Relaxed point defects in La3BiO7 (Cmcm)

Each is one defect in a periodic cell, named by the atoms that it adds and removes. Nearby atoms may have rearranged, and its site needn't be the most stable one. Unless it was free, the lattice is the bulk crystal's, which may come from another functional.

One Bi vacancy (Bi5La18O42, net moment 1 μB), relaxed in r2SCAN:
65
Lattice="3.9281 -5.6017 -7.9956 3.9281 5.6017 -7.9956 0 0 23.9867" pbc="T T T"
La 5.747 2.754 -10.15
O 6.06 -1.38 -8.056
O 3.865 0.286 -7.321
O 3.884 1.578 -7.024
O 3.918 -0.517 -6.211
O 3.926 -3.92 -6.053
La 5.855 -2.596 -6.08
O 3.92 4.288 -5.98
O 5.521 1.375 -4.171
O 2.39 1.498 -4.175
La 3.863 -5.468 -4.042
O 5.251 -1.428 -3.902
O 2.307 -1.27 -3.925
Bi 3.884 0.108 -3.919
O 4.032 4.121 -2.181
O 3.843 -4.121 -1.998
O 3.9 0.804 -1.957
La 5.811 2.644 -1.976
La 2.065 2.828 -1.894
O 5.45 -1.36 -0.274
O 2.361 -1.497 -0.2
La 7.701 -0.122 -0.043
Bi 3.863 -0.016 0.019
O 2.253 1.281 0.209
O 5.333 1.445 0.288
O 3.749 -4.065 1.772
La 5.707 -2.65 1.967
O 3.899 -0.765 2.002
La 2.025 -2.564 2.091
O 4.065 4.17 2.117
O 2.363 1.357 3.766
O 5.529 1.389 3.759
Bi 3.956 0.026 4.004
O 2.512 -1.469 4.205
O 5.51 -1.364 4.2
O 3.781 4.09 5.763
La 2.029 2.617 5.949
O 3.973 -4.151 6.05
O 3.935 0.761 5.999
La 5.752 2.771 6.07
O 5.467 -1.503 7.826
O 2.379 -1.363 7.789
La 0.117 -0.123 7.943
Bi 3.974 -0.008 8.01
O 5.589 1.287 8.184
O 2.495 1.46 8.204
O 4.075 -4.057 9.846
La 2.142 -2.624 10.027
O 3.933 -0.693 10.035
La 5.789 -2.496 10.117
O 3.774 4.182 10.096
O 2.213 1.371 11.7
O 5.491 1.447 11.656
La 3.887 -5.526 11.982
La 0.031 0.032 11.962
Bi 3.908 0.131 12.071
O 5.495 -1.27 12.234
O 2.444 -1.339 12.278
O 3.931 1.135 13.908
La 2.079 2.702 13.907
O 3.919 -4.023 14.013
O 3.923 4.219 13.951
O 1.753 -1.375 15.87
La 3.927 -5.506 15.965
La 1.995 -2.552 17.858
